Relaxed structures: P-421m BaSe3(001) on C2/c BiVO4(010)

1 cell of BaSe3(001) on 2 of BiVO4(010), with [100] along [100]; the film is strained by −1.0% and −1.1% in the plane and +0.9% along its normal. The learned potential PET-MAD placed the film on the substrate, for up to three pairs of terminations. DFT then relaxed up to 6 Å on each side of the interface, with the rest of the substrate held and the rest of the film rigid, and the same atoms of each slab alone.

The interface (12 Ba, 16 Bi, 64 O, 36 Se and 16 V atoms), relaxed in r2SCAN+rVV10:
144
Lattice="-5.1087 5.1177 0 -5.112 -5.1177 0 0 0 64" pbc="T T F"
O -4.989 -1.79 7.449
O -7.814 1.825 7.42
O -2.704 1.825 7.42
O -4.987 3.327 7.449
V -3.837 -2.558 8.375
Bi -6.379 -0.02 8.406
Bi -1.269 -0.02 8.406
V -3.836 2.559 8.375
O -4.661 -3.889 9.261
O -8.112 -1.245 9.273
O -3.001 -1.245 9.273
O -4.659 1.229 9.261
O -5.63 -1.258 10.219
O -7.146 1.259 10.218
O -2.035 1.259 10.218
O -5.629 3.86 10.219
V -6.392 -2.56 11.117
Bi -8.941 0.001 11.121
Bi -3.83 0.001 11.121
V -6.391 2.558 11.117
O -5.154 -3.247 12.058
O -7.625 -1.872 12.063
O -2.515 -1.872 12.063
O -5.153 1.871 12.058
O -5.111 -0.724 13.149
O -7.665 0.723 13.149
O -2.555 0.723 13.149
O -5.109 4.394 13.149
Bi -3.834 -2.559 14.07
V -6.388 0 14.066
V -1.278 0 14.066
Bi -3.832 2.559 14.07
O -5.676 -3.847 14.987
O -7.101 -1.271 14.987
O -1.991 -1.271 14.987
O -5.675 1.271 14.987
O -4.546 -1.271 16.055
O -8.23 1.271 16.055
O -3.12 1.271 16.055
O -4.544 3.847 16.055
Bi -6.389 -2.559 16.972
V -8.943 0 16.977
V -3.833 0 16.977
Bi -6.387 2.559 16.972
O -5.112 -4.394 17.893
O -7.666 -0.724 17.893
O -2.556 -0.723 17.893
O -5.11 0.723 17.893
O -5.111 -1.835 18.932
O -7.665 1.835 18.932
O -2.555 1.835 18.932
O -5.109 3.282 18.932
V -3.834 -2.559 19.848
V -3.832 2.559 19.848
Bi -6.388 0 19.853
Bi -1.278 0 19.853
O -4.547 -3.829 20.769
O -8.231 -1.288 20.769
O -3.12 -1.288 20.769
O -4.545 1.288 20.769
O -5.676 -1.288 21.837
O -7.1 1.288 21.837
O -1.99 1.288 21.837
O -5.674 3.829 21.837
V -6.389 -2.559 22.759
Bi -8.943 0 22.754
Bi -3.833 0 22.754
V -6.387 2.559 22.759
O -5.112 -3.282 23.675
O -7.666 -1.835 23.675
O -2.555 -1.835 23.675
O -5.11 1.835 23.675
O -2.539 0.734 24.666
O -5.143 4.384 24.664
O -5.084 -0.704 24.784
O -7.682 0.689 24.774
Bi -3.834 -2.54 25.607
V -1.285 0.002 25.58
V -6.394 -0.008 25.675
Bi -3.848 2.57 25.721
O -5.621 -3.852 26.464
O -2.032 -1.256 26.495
O -7.069 -1.304 26.596
O -5.757 1.287 26.611
O -3.067 1.312 27.515
O -4.599 3.781 27.587
O -4.544 -1.24 27.785
O -8.292 1.225 27.936
Bi -6.217 -2.61 28.424
Bi -6.562 2.572 28.494
V -3.894 0.216 28.587
V -8.871 -0.277 28.691
O -7.578 -1.158 29.378
O -5.119 1.113 29.352
O -2.734 -0.204 29.707
O -9.983 0.049 29.881
Se -5.523 -1.988 31.175
Se -6.938 1.987 31.33
Ba -1.362 0.064 32.065
Se -3.744 -2.606 32.627
Ba -6.854 -0.351 33.476
Se -4.149 1.881 33.817
Se -4.589 4.029 34.762
Se -6.224 -3.103 35.291
Se -4.226 0.089 35.339
Se -7.424 2.086 35.544
Se -4.34 -3.044 36.774
Ba -6.837 -0.485 37.435
Ba -1.726 -0.485 37.436
Se -4.277 2.075 38.174
Se -4.268 0.103 39.505
Se -4.292 4.048 39.505
Se -6.25 -3.056 39.632
Se -7.419 2.088 39.633
Se -4.282 -3.041 40.969
Ba -6.837 -0.485 41.702
Ba -1.726 -0.485 41.703
Se -4.277 2.075 42.441
Se -4.268 0.103 43.773
Se -4.292 4.048 43.772
Se -6.25 -3.056 43.899
Se -7.419 2.088 43.9
Se -4.282 -3.041 45.236
Ba -6.837 -0.485 45.969
Ba -1.726 -0.485 45.97
Se -4.277 2.075 46.708
Se -4.268 0.103 48.04
Se -4.292 4.048 48.039
Se -6.25 -3.056 48.166
Se -7.419 2.088 48.167
Se -4.282 -3.041 49.503
Ba -6.837 -0.485 50.237
Ba -1.726 -0.485 50.237
Se -4.277 2.075 50.975
Se -4.285 0.078 52.285
Se -4.282 4.072 52.286
Se -6.3 -3.038 52.439
Se -7.374 2.075 52.441
Se -4.282 -3.034 53.687
Ba -1.735 -0.478 54.542
Ba -6.85 -0.483 54.55
Se -4.282 2.072 55.119
Se -4.288 0.141 56.499
Se -4.293 4.003 56.499

The strained slab of P-421m BaSe3(001) alone (12 Ba and 36 Se atoms), relaxed in r2SCAN+rVV10:
48
Lattice="-5.1087 5.1177 0 -5.112 -5.1177 0 0 0 38.4" pbc="T T F"
Se -6.31 -3.047 6.552
Se -7.555 2.073 6.553
Se -4.378 -3.046 7.935
Ba -6.936 -0.489 8.462
Ba -1.822 -0.487 8.464
Se -4.378 2.071 9.295
Se -4.379 0.069 10.556
Se -4.378 4.07 10.559
Se -6.353 -3.047 10.767
Se -7.514 2.069 10.766
Se -4.379 -3.046 12.098
Ba -6.936 -0.491 12.801
Ba -1.825 -0.49 12.801
Se -4.376 2.069 13.54
Se -4.367 0.097 14.871
Se -4.392 4.042 14.87
Se -6.35 -3.062 14.997
Se -7.519 2.082 14.998
Se -4.381 -3.047 16.334
Ba -6.936 -0.491 17.068
Ba -1.825 -0.49 17.068
Se -4.376 2.069 17.807
Se -4.367 0.097 19.138
Se -4.392 4.042 19.137
Se -6.35 -3.062 19.264
Se -7.519 2.082 19.265
Se -4.381 -3.047 20.601
Ba -6.936 -0.491 21.335
Ba -1.825 -0.49 21.335
Se -4.376 2.069 22.074
Se -4.367 0.097 23.405
Se -4.392 4.042 23.404
Se -6.35 -3.062 23.532
Se -7.519 2.082 23.532
Se -4.381 -3.047 24.868
Ba -6.936 -0.491 25.602
Ba -1.825 -0.49 25.602
Se -4.376 2.069 26.341
Se -4.384 0.072 27.65
Se -4.381 4.066 27.651
Se -6.399 -3.044 27.804
Se -7.473 2.069 27.807
Se -4.382 -3.04 29.053
Ba -6.949 -0.489 29.916
Ba -1.835 -0.484 29.908
Se -4.382 2.066 30.485
Se -4.387 0.135 31.864
Se -4.393 3.997 31.864

The interface (12 Ba, 16 Bi, 64 O, 36 Se and 16 V atoms), relaxed in r2SCAN+rVV10:
144
Lattice="-5.1087 5.1177 0 -5.112 -5.1177 0 0 0 64" pbc="T T F"
O -4.595 -1.139 7.374
O -8.204 1.145 7.37
O -3.094 1.145 7.37
O -4.593 3.979 7.374
Bi -6.381 -2.555 8.345
V -8.945 0.001 8.312
V -3.835 0.001 8.312
Bi -6.38 2.562 8.345
O -5.147 -4.286 9.217
O -7.616 -0.827 9.198
O -2.506 -0.827 9.198
O -5.145 0.831 9.217
O -5.132 -1.796 10.15
O -7.636 1.801 10.157
O -2.525 1.801 10.157
O -5.131 3.321 10.15
V -3.833 -2.56 11.053
Bi -6.386 -0.001 11.055
Bi -1.275 -0.001 11.055
V -3.831 2.557 11.053
O -4.519 -3.791 11.998
O -8.263 -1.323 11.992
O -3.153 -1.323 11.992
O -4.517 1.327 11.998
O -5.676 -1.288 13.101
O -7.1 1.288 13.101
O -1.99 1.288 13.101
O -5.674 3.829 13.101
V -6.389 -2.559 14.022
Bi -8.943 0 14.017
Bi -3.833 0 14.017
V -6.387 2.559 14.022
O -5.112 -3.282 14.938
O -7.666 -1.835 14.938
O -2.555 -1.835 14.938
O -5.11 1.835 14.938
O -5.111 -0.724 15.977
O -7.665 0.723 15.977
O -2.555 0.723 15.977
O -5.109 4.394 15.977
Bi -3.834 -2.559 16.898
V -6.388 0 16.893
V -1.278 0 16.893
Bi -3.832 2.559 16.898
O -5.676 -3.847 17.815
O -7.101 -1.271 17.815
O -1.991 -1.271 17.815
O -5.675 1.271 17.815
O -4.546 -1.271 18.883
O -8.23 1.271 18.883
O -3.12 1.271 18.883
O -4.544 3.847 18.883
Bi -6.389 -2.559 19.799
V -8.943 0 19.804
V -3.833 0 19.804
Bi -6.387 2.559 19.799
O -5.112 -4.394 20.721
O -7.666 -0.724 20.721
O -2.556 -0.723 20.721
O -5.11 0.723 20.721
O -5.111 -1.835 21.759
O -7.665 1.835 21.759
O -2.555 1.835 21.759
O -5.109 3.282 21.759
V -3.834 -2.559 22.675
Bi -6.388 0 22.68
Bi -1.278 0 22.68
V -3.832 2.559 22.675
O -4.547 -3.829 23.597
O -8.231 -1.288 23.597
O -3.12 -1.288 23.597
O -4.545 1.288 23.597
O -5.717 -1.325 24.649
O -7.068 1.306 24.617
O -2.049 1.251 24.674
O -5.617 3.907 24.677
Bi -9.001 0.004 25.505
V -6.268 2.509 25.52
V -6.406 -2.56 25.593
Bi -3.694 -0.021 25.669
O -5.103 -3.213 26.45
O -4.973 1.766 26.357
O -7.661 -1.716 26.497
O -2.342 -1.986 26.578
O -2.397 0.856 27.362
O -4.882 4.454 27.565
O -4.692 -0.84 28.282
Bi -3.761 2.677 28.329
V -1.128 0.192 28.391
Bi -3.285 -2.561 28.707
O -6.3 1.377 28.858
O -7.465 -1.112 29.25
O -1.929 -0.96 29.347
V -5.978 -0.232 29.338
O -5.646 -3.762 29.376
O -5.465 -0.276 30.925
Se -4.438 2.932 31.297
Se -3.34 -2.719 31.524
Se -6.352 2.653 32.666
Ba -4.003 0.114 32.962
Ba -8.914 -0.014 33.472
Se -6.395 -2.557 34.055
Se -6.324 -0.561 35.34
Se -1.336 0.577 35.333
Se -3.243 -2.525 35.521
Se -4.41 2.544 35.536
Se -6.39 2.565 36.864
Ba -8.937 0.006 37.564
Ba -3.827 0.006 37.564
Se -6.379 -2.552 38.302
Se -6.395 -0.579 39.633
Se -1.258 0.594 39.634
Se -3.241 -2.565 39.76
Se -4.41 2.579 39.761
Se -6.381 2.567 41.097
Ba -8.937 0.006 41.831
Ba -3.827 0.006 41.831
Se -6.379 -2.552 42.57
Se -6.395 -0.579 43.9
Se -1.258 0.594 43.901
Se -3.241 -2.565 44.027
Se -4.41 2.579 44.028
Se -6.381 2.567 45.364
Ba -8.937 0.006 46.098
Ba -3.827 0.006 46.098
Se -6.379 -2.552 46.837
Se -6.395 -0.579 48.167
Se -1.258 0.594 48.168
Se -3.241 -2.565 48.294
Se -4.41 2.579 48.295
Se -6.381 2.567 49.631
Ba -8.937 0.006 50.365
Ba -3.827 0.006 50.365
Se -6.379 -2.552 51.104
Se -6.384 -0.555 52.414
Se -1.275 0.569 52.413
Se -3.29 -2.548 52.567
Se -4.364 2.566 52.57
Se -6.381 2.574 53.816
Ba -8.946 0.013 54.67
Ba -3.84 0.008 54.679
Se -6.385 -2.555 55.248
Se -6.396 -0.624 56.627
Se -1.278 0.632 56.627
